Relaxed structures from a DFT study of interstitial H at the metastable form of the coincidence interface of NiAl(110) with N-terminated wurtzite AlN(000-1)

They can include metastable forms and reference structures, such as a clean host or a free molecule. Learned potentials proposed many of the starting structures, and made any amorphous part.

A slab (Al98HN44Ni54, net moment 6.8 μB), relaxed in r2SCAN with the first 38 atoms held:
197
Lattice="0 8.0993 0 -11.4542 0 0 0 0 35.63" pbc="T T F"
N -9.821 0.411 13.834
N -4.625 1.876 13.835
N -7.736 2.589 13.781
N -10.871 3.323 13.76
N -2.55 4.084 13.802
N -5.661 4.83 13.828
N -8.753 5.549 13.825
N -0.423 6.28 13.809
N -3.589 7.029 13.772
N -6.723 7.764 13.758
N -1.492 1.144 13.863
Al -2.197 5.852 14.303
Al -3.248 0.661 14.429
Al -6.376 1.395 14.372
Al -9.485 2.189 14.405
Al -10.5 5.042 14.375
Al -5.342 6.616 14.374
Al -1.157 2.929 14.454
Al -4.289 3.638 14.496
Al -7.391 4.315 14.469
Al -8.442 7.317 14.474
Al -0.1 8.026 14.504
Ni -9.312 3.598 16.742
Ni -6.408 7.71 16.663
Ni -3.569 7.716 16.778
Al -7.868 1.613 16.922
Al -4.984 1.639 16.898
Al -2.144 1.629 16.937
Ni -6.478 3.649 16.888
Ni -0.73 3.635 16.87
Ni -3.63 3.664 16.94
Ni -9.245 7.667 16.92
Al -10.753 1.602 16.951
Al -10.72 5.675 17.004
Al -7.865 5.667 16.959
Al -5.024 5.658 16.972
Al -2.141 5.668 17.018
Ni -0.677 7.699 16.954
N -6.366 1.45 6.545
N -4.283 3.671 6.541
N -10.532 5.139 6.515
N -0.119 8.079 6.5
N -3.243 0.728 6.624
N -9.49 2.199 6.629
N -1.164 2.924 6.631
N -7.407 4.399 6.618
N -2.197 5.879 6.639
N -5.324 6.611 6.552
N -8.446 7.353 6.626
Al -9.89 0.412 6.948
Al -1.443 1.11 6.947
Al -4.662 1.942 6.921
Al -5.611 4.864 6.919
Al -0.391 6.337 6.904
Al -6.646 7.802 6.928
Al -7.696 2.593 6.961
Al -10.859 3.439 6.965
Al -2.588 4.093 6.974
Al -8.842 5.564 6.952
Al -3.629 7.045 6.976
N -9.813 0.405 8.892
N -1.506 1.153 8.892
N -4.601 1.864 8.894
N -7.754 2.628 8.901
N -10.869 3.333 8.91
N -2.522 4.093 8.912
N -5.671 4.809 8.892
N -8.77 5.562 8.896
N -0.459 6.295 8.902
N -3.558 7.034 8.92
N -6.716 7.764 8.903
Al -3.238 0.702 9.441
Al -6.358 1.428 9.38
Al -9.488 2.158 9.433
Al -1.162 2.898 9.439
Al -4.287 3.632 9.395
Al -7.402 4.382 9.434
Al -10.53 5.114 9.389
Al -2.183 5.85 9.442
Al -5.333 6.575 9.38
Al -8.447 7.32 9.431
Al -0.121 8.058 9.394
N -6.363 1.452 11.326
N -9.49 2.177 11.346
N -4.291 3.659 11.337
N -10.521 5.129 11.338
N -5.331 6.599 11.326
N -8.465 7.338 11.348
N -0.123 8.087 11.344
N -3.239 0.723 11.365
N -1.17 2.917 11.353
N -7.407 4.394 11.354
N -2.197 5.866 11.37
Al -6.712 7.788 11.837
Al -9.833 0.425 11.903
Al -1.493 1.164 11.92
Al -4.625 1.907 11.886
Al -7.742 2.629 11.862
Al -10.872 3.365 11.854
Al -2.551 4.099 11.882
Al -5.661 4.844 11.888
Al -8.776 5.579 11.894
Al -0.437 6.321 11.871
Al -3.59 7.057 11.851
Al -10.715 3.633 18.892
Al -7.885 3.632 18.89
Al -5.027 3.645 18.93
Al -2.144 3.646 18.926
Al -10.715 7.691 18.941
Al -7.833 7.693 18.891
Al -5.023 7.705 18.854
Al -2.169 7.702 18.913
Ni -9.283 1.591 18.952
Ni -6.434 1.634 18.952
Ni -3.597 1.638 18.98
Ni -0.718 1.615 18.979
Ni -9.267 5.666 18.989
Ni -6.448 5.654 18.995
Ni -3.607 5.677 18.972
Ni -0.698 5.672 18.975
Ni -9.29 3.641 20.932
Ni -0.7 3.643 20.936
Ni -6.437 7.694 20.931
Ni -3.598 7.7 20.936
Al -10.719 1.618 20.966
Al -7.865 1.616 20.971
Al -5.021 1.619 20.974
Al -2.151 1.62 20.973
Ni -6.45 3.644 20.966
Ni -3.588 3.646 20.968
Al -10.723 5.667 20.975
Al -7.866 5.669 20.991
Al -5.013 5.674 20.982
Al -2.149 5.673 20.97
Ni -9.279 7.692 20.965
Ni -0.711 7.697 20.963
Ni -9.292 1.613 22.994
Ni -6.444 1.628 22.998
Ni -3.595 1.622 22.986
Ni -0.698 1.613 22.973
Al -10.715 3.644 22.981
Al -7.882 3.641 22.995
Al -5.024 3.643 22.994
Al -2.132 3.643 22.972
Ni -9.297 5.679 22.999
Ni -6.438 5.657 22.994
Ni -3.582 5.663 22.989
Ni -0.708 5.674 22.983
Al -10.718 7.694 22.989
Al -7.855 7.696 23.006
Al -5.025 7.694 22.998
Al -2.156 7.694 22.984
Al -10.716 1.619 25.006
Al -7.867 1.616 25.018
Al -5.033 1.619 25.032
Al -2.146 1.617 24.963
Ni -6.477 3.647 25.049
Ni -3.579 3.641 24.979
Ni -0.685 3.638 24.999
Al -10.741 5.667 24.999
Al -7.862 5.673 24.997
Al -5.01 5.675 25.012
Al -2.137 5.673 24.995
Ni -3.602 7.698 25.029
Ni -0.687 7.697 25.005
Ni -9.281 3.646 25.071
Ni -9.283 7.69 25.063
Ni -6.46 7.698 25.097
Ni -9.315 5.676 26.93
Ni -9.296 1.605 26.992
Ni -3.54 1.612 26.992
Ni -0.735 1.632 26.956
Al -4.971 3.644 26.984
Al -2.147 3.658 26.957
Ni -6.436 5.66 26.983
Ni -3.563 5.694 27.021
Ni -0.698 5.667 27.035
Al -2.124 7.694 26.976
Ni -6.496 1.644 27.054
Al -10.705 3.64 27.099
Al -10.685 7.699 27.095
Al -5.069 7.714 27.116
Al -7.916 3.632 27.228
Al -7.882 7.674 27.227
Ni -6.195 3.698 28.907
Ni -0.836 3.657 28.935
Ni -7.95 5.499 28.856
Ni -3.518 7.702 28.906
Ni -0.759 7.686 28.913
Al -10.822 1.626 28.963
Al -4.951 1.632 29.035
Ni -3.487 3.661 28.952
Al -10.616 5.672 29.019
Al -2.138 1.573 29.116
Al -5.034 5.736 29.069
Al -2.138 5.733 29.115
H -2.158 3.887 29.932

A slab (Al98HN44Ni54, net moment 6.8 μB), relaxed in r2SCAN with the first 38 atoms held:
197
Lattice="0 8.0993 0 -11.4542 0 0 0 0 35.63" pbc="T T F"
N -9.821 0.411 13.834
N -4.625 1.876 13.835
N -7.736 2.589 13.781
N -10.871 3.323 13.76
N -2.55 4.084 13.802
N -5.661 4.83 13.828
N -8.753 5.549 13.825
N -0.423 6.28 13.809
N -3.589 7.029 13.772
N -6.723 7.764 13.758
N -1.492 1.144 13.863
Al -2.197 5.852 14.303
Al -3.248 0.661 14.429
Al -6.376 1.395 14.372
Al -9.485 2.189 14.405
Al -10.5 5.042 14.375
Al -5.342 6.616 14.374
Al -1.157 2.929 14.454
Al -4.289 3.638 14.496
Al -7.391 4.315 14.469
Al -8.442 7.317 14.474
Al -0.1 8.026 14.504
Ni -9.312 3.598 16.742
Ni -6.408 7.71 16.663
Ni -3.569 7.716 16.778
Al -7.868 1.613 16.922
Al -4.984 1.639 16.898
Al -2.144 1.629 16.937
Ni -6.478 3.649 16.888
Ni -0.73 3.635 16.87
Ni -3.63 3.664 16.94
Ni -9.245 7.667 16.92
Al -10.753 1.602 16.951
Al -10.72 5.675 17.004
Al -7.865 5.667 16.959
Al -5.024 5.658 16.972
Al -2.141 5.668 17.018
Ni -0.677 7.699 16.954
N -6.366 1.45 6.546
N -4.283 3.671 6.54
N -10.532 5.139 6.515
N -0.119 8.079 6.5
N -3.243 0.728 6.624
N -9.49 2.199 6.629
N -1.164 2.924 6.631
N -7.407 4.399 6.618
N -2.197 5.879 6.639
N -5.324 6.611 6.552
N -8.446 7.353 6.626
Al -9.891 0.412 6.948
Al -1.443 1.11 6.947
Al -4.662 1.942 6.921
Al -5.611 4.864 6.918
Al -0.391 6.337 6.904
Al -6.646 7.802 6.928
Al -7.696 2.593 6.962
Al -10.859 3.44 6.965
Al -2.588 4.093 6.973
Al -8.842 5.564 6.952
Al -3.629 7.045 6.976
N -9.813 0.405 8.892
N -1.506 1.153 8.892
N -4.601 1.864 8.894
N -7.754 2.628 8.901
N -10.869 3.333 8.909
N -2.522 4.093 8.911
N -5.671 4.809 8.892
N -8.769 5.562 8.896
N -0.459 6.295 8.902
N -3.558 7.034 8.92
N -6.716 7.764 8.903
Al -3.238 0.702 9.441
Al -6.358 1.428 9.38
Al -9.488 2.158 9.433
Al -1.162 2.898 9.439
Al -4.287 3.633 9.395
Al -7.402 4.382 9.434
Al -10.53 5.114 9.389
Al -2.183 5.85 9.442
Al -5.333 6.575 9.38
Al -8.447 7.32 9.431
Al -0.121 8.058 9.394
N -6.363 1.452 11.326
N -9.49 2.177 11.346
N -4.291 3.659 11.337
N -10.521 5.129 11.338
N -5.331 6.599 11.326
N -8.465 7.338 11.348
N -0.123 8.087 11.344
N -3.239 0.723 11.365
N -1.17 2.917 11.353
N -7.407 4.394 11.354
N -2.197 5.866 11.37
Al -6.712 7.788 11.837
Al -9.833 0.425 11.903
Al -1.493 1.164 11.92
Al -4.625 1.907 11.886
Al -7.742 2.629 11.862
Al -10.872 3.365 11.854
Al -2.551 4.099 11.882
Al -5.661 4.844 11.888
Al -8.776 5.579 11.894
Al -0.437 6.321 11.871
Al -3.59 7.057 11.851
Al -10.716 3.633 18.891
Al -7.884 3.632 18.89
Al -5.026 3.645 18.931
Al -2.146 3.646 18.926
Al -10.715 7.69 18.941
Al -7.833 7.692 18.892
Al -5.023 7.704 18.854
Al -2.168 7.701 18.913
Ni -9.283 1.591 18.952
Ni -6.433 1.634 18.951
Ni -3.598 1.637 18.979
Ni -0.718 1.614 18.978
Ni -9.268 5.665 18.992
Ni -6.447 5.654 18.996
Ni -3.607 5.678 18.969
Ni -0.698 5.67 18.976
Ni -9.291 3.639 20.926
Ni -0.703 3.639 20.933
Ni -6.434 7.694 20.931
Ni -3.598 7.7 20.932
Al -10.721 1.617 20.964
Al -7.862 1.616 20.969
Al -5.019 1.62 20.976
Al -2.153 1.619 20.971
Ni -6.446 3.646 20.968
Ni -3.587 3.647 20.972
Al -10.725 5.667 20.979
Al -7.866 5.669 20.991
Al -5.011 5.674 20.983
Al -2.149 5.673 20.971
Ni -9.28 7.692 20.969
Ni -0.712 7.696 20.964
Ni -9.291 1.619 22.982
Ni -6.444 1.631 22.997
Ni -3.591 1.62 22.993
Ni -0.702 1.617 22.965
Al -10.719 3.647 22.98
Al -7.881 3.644 22.99
Al -5.019 3.644 23
Al -2.134 3.646 22.971
Ni -9.298 5.682 22.999
Ni -6.438 5.658 22.994
Ni -3.579 5.667 22.995
Ni -0.71 5.679 22.99
Al -10.718 7.698 22.994
Al -7.856 7.698 23.009
Al -5.027 7.695 22.995
Al -2.153 7.695 22.984
Al -10.714 1.625 24.991
Al -7.87 1.618 25.018
Al -5.038 1.618 25.025
Al -2.14 1.617 24.971
Ni -6.478 3.646 25.048
Ni -3.564 3.64 24.996
Ni -0.704 3.644 24.997
Al -10.74 5.668 24.997
Al -7.863 5.674 25.001
Al -5.011 5.673 25.008
Al -2.135 5.676 25.006
Ni -3.605 7.699 25.02
Ni -0.683 7.707 25.018
Ni -9.276 3.65 25.055
Ni -9.28 7.693 25.078
Ni -6.465 7.696 25.099
Ni -9.318 5.672 26.94
Ni -9.307 1.599 26.994
Ni -3.559 1.6 26.966
Ni -0.71 1.618 26.954
Al -10.709 3.635 27.043
Al -4.971 3.639 26.978
Al -2.135 3.649 27.019
Ni -6.43 5.653 26.985
Ni -3.574 5.692 27.003
Al -2.134 7.687 26.979
Ni -6.496 1.64 27.055
Ni -0.684 5.66 27.052
Al -10.693 7.695 27.088
Al -5.066 7.708 27.118
Al -7.922 3.628 27.219
Al -7.879 7.671 27.233
Ni -6.208 3.695 28.898
Ni -3.539 3.659 28.93
Ni -7.948 5.506 28.854
Ni -3.502 7.691 28.906
Ni -0.781 7.687 28.908
Al -10.823 1.593 28.973
Al -4.947 1.623 29.035
Ni -0.7 3.662 28.962
Al -10.612 5.715 29.022
Al -2.162 1.622 29.112
Al -5.016 5.725 29.072
Al -2.14 5.663 29.143
H -11.042 3.114 29.95

A slab (Al98HN44Ni54, net moment 6.8 μB), relaxed in r2SCAN with the first 38 atoms held:
197
Lattice="0 8.0993 0 -11.4542 0 0 0 0 35.63" pbc="T T F"
N -9.821 0.411 13.834
N -4.625 1.876 13.835
N -7.736 2.589 13.781
N -10.871 3.323 13.76
N -2.55 4.084 13.802
N -5.661 4.83 13.828
N -8.753 5.549 13.825
N -0.423 6.28 13.809
N -3.589 7.029 13.772
N -6.723 7.764 13.758
N -1.492 1.144 13.863
Al -2.197 5.852 14.303
Al -3.248 0.661 14.429
Al -6.376 1.395 14.372
Al -9.485 2.189 14.405
Al -10.5 5.042 14.375
Al -5.342 6.616 14.374
Al -1.157 2.929 14.454
Al -4.289 3.638 14.496
Al -7.391 4.315 14.469
Al -8.442 7.317 14.474
Al -0.1 8.026 14.504
Ni -9.312 3.598 16.742
Ni -6.408 7.71 16.663
Ni -3.569 7.716 16.778
Al -7.868 1.613 16.922
Al -4.984 1.639 16.898
Al -2.144 1.629 16.937
Ni -6.478 3.649 16.888
Ni -0.73 3.635 16.87
Ni -3.63 3.664 16.94
Ni -9.245 7.667 16.92
Al -10.753 1.602 16.951
Al -10.72 5.675 17.004
Al -7.865 5.667 16.959
Al -5.024 5.658 16.972
Al -2.141 5.668 17.018
Ni -0.677 7.699 16.954
N -6.367 1.45 6.545
N -4.283 3.671 6.541
N -10.532 5.139 6.515
N -0.119 8.079 6.5
N -3.243 0.728 6.624
N -9.49 2.199 6.629
N -1.164 2.924 6.631
N -7.407 4.399 6.619
N -2.197 5.879 6.639
N -5.324 6.611 6.552
N -8.446 7.353 6.626
Al -9.89 0.412 6.948
Al -1.443 1.11 6.947
Al -4.662 1.942 6.921
Al -5.611 4.865 6.919
Al -0.391 6.337 6.904
Al -6.646 7.802 6.927
Al -7.696 2.593 6.961
Al -10.859 3.439 6.965
Al -2.587 4.093 6.974
Al -8.842 5.564 6.952
Al -3.63 7.045 6.976
N -9.813 0.405 8.892
N -1.506 1.153 8.892
N -4.601 1.864 8.894
N -7.755 2.628 8.901
N -10.869 3.333 8.909
N -2.522 4.093 8.912
N -5.671 4.809 8.892
N -8.77 5.562 8.895
N -0.459 6.295 8.902
N -3.558 7.034 8.92
N -6.716 7.764 8.903
Al -3.238 0.702 9.441
Al -6.358 1.427 9.38
Al -9.488 2.158 9.433
Al -1.162 2.898 9.439
Al -4.287 3.632 9.395
Al -7.402 4.382 9.434
Al -10.53 5.114 9.389
Al -2.183 5.85 9.442
Al -5.333 6.575 9.38
Al -8.447 7.32 9.43
Al -0.121 8.058 9.394
N -6.363 1.452 11.326
N -9.49 2.177 11.346
N -4.291 3.659 11.337
N -10.521 5.129 11.338
N -5.331 6.599 11.326
N -8.465 7.338 11.348
N -0.123 8.087 11.344
N -3.239 0.723 11.366
N -1.17 2.917 11.353
N -7.407 4.394 11.354
N -2.197 5.866 11.37
Al -6.712 7.788 11.837
Al -9.833 0.425 11.902
Al -1.493 1.164 11.92
Al -4.625 1.907 11.886
Al -7.742 2.629 11.862
Al -10.872 3.365 11.854
Al -2.551 4.099 11.882
Al -5.661 4.844 11.888
Al -8.776 5.579 11.894
Al -0.437 6.321 11.871
Al -3.59 7.057 11.851
Al -10.715 3.633 18.89
Al -7.884 3.632 18.889
Al -5.026 3.645 18.931
Al -2.146 3.646 18.926
Al -10.715 7.691 18.941
Al -7.833 7.693 18.892
Al -5.023 7.705 18.854
Al -2.168 7.702 18.913
Ni -9.284 1.592 18.955
Ni -6.434 1.634 18.952
Ni -3.597 1.637 18.979
Ni -0.717 1.615 18.981
Ni -9.267 5.666 18.989
Ni -6.447 5.654 18.995
Ni -3.608 5.678 18.969
Ni -0.698 5.671 18.974
Ni -9.291 3.641 20.926
Ni -0.702 3.643 20.932
Ni -6.436 7.693 20.932
Ni -3.598 7.699 20.932
Al -10.721 1.617 20.969
Al -7.864 1.615 20.972
Al -5.02 1.618 20.975
Al -2.151 1.618 20.974
Ni -6.448 3.643 20.967
Ni -3.588 3.645 20.972
Al -10.724 5.667 20.974
Al -7.865 5.668 20.988
Al -5.012 5.672 20.983
Al -2.15 5.673 20.968
Ni -9.28 7.692 20.97
Ni -0.711 7.696 20.965
Ni -9.292 1.611 22.994
Ni -6.445 1.627 22.998
Ni -3.593 1.617 22.99
Ni -0.698 1.608 22.979
Al -10.718 3.641 22.981
Al -7.882 3.639 22.991
Al -5.02 3.641 22.997
Al -2.133 3.64 22.969
Ni -9.297 5.674 22.991
Ni -6.442 5.653 22.994
Ni -3.577 5.664 22.991
Ni -0.709 5.67 22.976
Al -10.717 7.691 22.996
Al -7.858 7.694 23.011
Al -5.028 7.692 22.994
Al -2.153 7.692 22.983
Al -10.713 1.62 25.006
Al -7.869 1.615 25.023
Al -5.037 1.618 25.026
Al -2.143 1.614 24.971
Ni -6.478 3.647 25.046
Ni -3.564 3.64 24.99
Ni -0.704 3.634 24.996
Al -10.738 5.662 24.989
Al -7.868 5.671 25.006
Al -5.01 5.674 24.999
Al -2.134 5.675 24.997
Ni -3.605 7.7 25.018
Ni -0.682 7.696 25.019
Ni -9.276 3.642 25.057
Ni -9.279 7.687 25.085
Ni -6.465 7.696 25.099
Ni -9.337 5.673 26.949
Ni -9.296 1.604 27.012
Ni -3.555 1.608 26.97
Ni -0.726 1.637 26.969
Al -10.711 3.638 27.043
Al -4.968 3.643 26.974
Al -2.139 3.662 27.013
Ni -6.412 5.66 26.972
Ni -3.577 5.701 26.996
Ni -0.687 5.679 27.024
Al -2.137 7.698 26.977
Ni -6.496 1.649 27.057
Al -10.695 7.697 27.093
Al -5.063 7.719 27.115
Al -7.92 3.646 27.219
Al -7.876 7.669 27.235
Ni -7.908 5.539 28.84
Ni -6.201 3.702 28.895
Ni -3.538 3.674 28.928
Ni -3.502 7.713 28.906
Ni -0.786 7.68 28.909
Al -10.828 1.577 28.962
Al -4.942 1.634 29.037
Ni -0.705 3.654 28.958
Al -10.633 5.687 29.031
Al -2.148 1.64 29.143
Al -5.021 5.741 29.069
Al -2.158 5.678 29.119
H -11.02 4.125 29.936

A slab (Al98HN44Ni54, net moment 6.8 μB), relaxed in r2SCAN with the first 38 atoms held:
197
Lattice="0 8.0993 0 -11.4542 0 0 0 0 35.63" pbc="T T F"
N -9.821 0.411 13.834
N -4.625 1.876 13.835
N -7.736 2.589 13.781
N -10.871 3.323 13.76
N -2.55 4.084 13.802
N -5.661 4.83 13.828
N -8.753 5.549 13.825
N -0.423 6.28 13.809
N -3.589 7.029 13.772
N -6.723 7.764 13.758
N -1.492 1.144 13.863
Al -2.197 5.852 14.303
Al -3.248 0.661 14.429
Al -6.376 1.395 14.372
Al -9.485 2.189 14.405
Al -10.5 5.042 14.375
Al -5.342 6.616 14.374
Al -1.157 2.929 14.454
Al -4.289 3.638 14.496
Al -7.391 4.315 14.469
Al -8.442 7.317 14.474
Al -0.1 8.026 14.504
Ni -9.312 3.598 16.742
Ni -6.408 7.71 16.663
Ni -3.569 7.716 16.778
Al -7.868 1.613 16.922
Al -4.984 1.639 16.898
Al -2.144 1.629 16.937
Ni -6.478 3.649 16.888
Ni -0.73 3.635 16.87
Ni -3.63 3.664 16.94
Ni -9.245 7.667 16.92
Al -10.753 1.602 16.951
Al -10.72 5.675 17.004
Al -7.865 5.667 16.959
Al -5.024 5.658 16.972
Al -2.141 5.668 17.018
Ni -0.677 7.699 16.954
N -6.367 1.45 6.546
N -4.283 3.671 6.541
N -10.532 5.139 6.515
N -0.119 8.079 6.5
N -3.243 0.728 6.624
N -9.49 2.199 6.629
N -1.165 2.924 6.631
N -7.407 4.399 6.618
N -2.197 5.879 6.639
N -5.324 6.611 6.552
N -8.446 7.353 6.626
Al -9.89 0.412 6.948
Al -1.443 1.11 6.947
Al -4.662 1.942 6.921
Al -5.611 4.864 6.919
Al -0.391 6.337 6.904
Al -6.646 7.802 6.928
Al -7.696 2.594 6.962
Al -10.859 3.439 6.965
Al -2.588 4.093 6.973
Al -8.841 5.564 6.952
Al -3.629 7.045 6.976
N -9.813 0.405 8.892
N -1.506 1.153 8.892
N -4.601 1.864 8.894
N -7.755 2.628 8.901
N -10.869 3.333 8.91
N -2.522 4.093 8.911
N -5.671 4.809 8.892
N -8.77 5.562 8.895
N -0.459 6.295 8.902
N -3.558 7.034 8.92
N -6.716 7.764 8.903
Al -3.238 0.702 9.441
Al -6.358 1.428 9.38
Al -9.488 2.158 9.433
Al -1.162 2.898 9.439
Al -4.287 3.633 9.395
Al -7.402 4.382 9.434
Al -10.53 5.114 9.389
Al -2.183 5.85 9.442
Al -5.333 6.575 9.38
Al -8.447 7.32 9.43
Al -0.121 8.058 9.394
N -6.363 1.452 11.326
N -9.49 2.177 11.346
N -4.291 3.659 11.337
N -10.521 5.129 11.338
N -5.331 6.599 11.326
N -8.465 7.338 11.348
N -0.123 8.087 11.344
N -3.239 0.723 11.365
N -1.17 2.917 11.353
N -7.407 4.394 11.354
N -2.197 5.866 11.37
Al -6.712 7.788 11.837
Al -9.833 0.425 11.903
Al -1.493 1.164 11.92
Al -4.625 1.907 11.886
Al -7.742 2.629 11.862
Al -10.872 3.365 11.855
Al -2.551 4.099 11.882
Al -5.661 4.844 11.888
Al -8.776 5.579 11.894
Al -0.437 6.321 11.871
Al -3.59 7.057 11.851
Al -10.715 3.633 18.893
Al -7.887 3.632 18.891
Al -5.026 3.645 18.93
Al -2.143 3.646 18.926
Al -10.715 7.691 18.94
Al -7.833 7.693 18.891
Al -5.023 7.705 18.854
Al -2.169 7.702 18.913
Ni -9.284 1.591 18.953
Ni -6.434 1.635 18.954
Ni -3.598 1.638 18.981
Ni -0.717 1.614 18.977
Ni -9.268 5.665 18.989
Ni -6.448 5.654 18.996
Ni -3.607 5.677 18.97
Ni -0.698 5.671 18.974
Ni -9.293 3.641 20.936
Ni -0.7 3.642 20.938
Ni -6.437 7.694 20.934
Ni -3.598 7.7 20.935
Al -10.72 1.618 20.967
Al -7.866 1.617 20.971
Al -5.02 1.62 20.975
Al -2.15 1.619 20.973
Ni -6.45 3.645 20.964
Ni -3.586 3.647 20.968
Al -10.725 5.667 20.976
Al -7.868 5.669 20.989
Al -5.012 5.673 20.981
Al -2.148 5.674 20.969
Ni -9.28 7.692 20.966
Ni -0.71 7.697 20.961
Ni -9.291 1.613 22.996
Ni -6.446 1.632 22.994
Ni -3.594 1.621 22.987
Ni -0.698 1.612 22.975
Al -10.718 3.645 22.986
Al -7.884 3.642 22.995
Al -5.021 3.643 22.997
Al -2.131 3.644 22.971
Ni -9.296 5.679 22.998
Ni -6.44 5.652 22.984
Ni -3.581 5.663 22.988
Ni -0.709 5.677 22.986
Al -10.717 7.695 22.988
Al -7.853 7.696 23.008
Al -5.029 7.694 23.001
Al -2.156 7.694 22.979
Al -10.714 1.621 25.002
Al -7.865 1.619 25.024
Al -5.037 1.621 25.025
Al -2.146 1.617 24.964
Ni -6.483 3.648 25.041
Ni -3.564 3.64 24.984
Ni -0.692 3.641 25.009
Al -10.741 5.669 24.993
Al -7.858 5.674 25.002
Al -5.013 5.674 25.003
Al -2.142 5.675 24.999
Ni -3.602 7.701 25.023
Ni -0.687 7.7 25.004
Ni -9.28 3.648 25.078
Ni -9.279 7.691 25.062
Ni -6.468 7.701 25.111
Ni -0.727 1.624 26.938
Ni -9.325 5.678 26.923
Ni -9.3 1.606 26.992
Ni -3.546 1.613 26.986
Al -4.971 3.642 26.953
Al -2.15 3.659 26.999
Ni -6.418 5.654 26.993
Ni -3.579 5.698 27.019
Ni -0.696 5.675 27.016
Al -2.126 7.695 26.979
Ni -6.496 1.659 27.075
Al -10.705 3.641 27.096
Al -10.689 7.7 27.097
Al -5.056 7.719 27.087
Al -7.914 3.64 27.248
Al -7.883 7.672 27.236
Ni -7.962 5.529 28.844
Ni -6.14 3.707 28.926
Ni -0.803 3.667 28.914
Ni -3.506 7.703 28.907
Ni -0.782 7.69 28.909
Al -10.842 1.625 28.962
Al -4.958 1.575 29.01
Ni -3.563 3.661 28.96
Al -10.631 5.674 29.012
Al -2.137 5.685 29.143
Al -5.052 5.809 29.056
Al -2.142 1.629 29.15
H -4.906 4.003 29.943
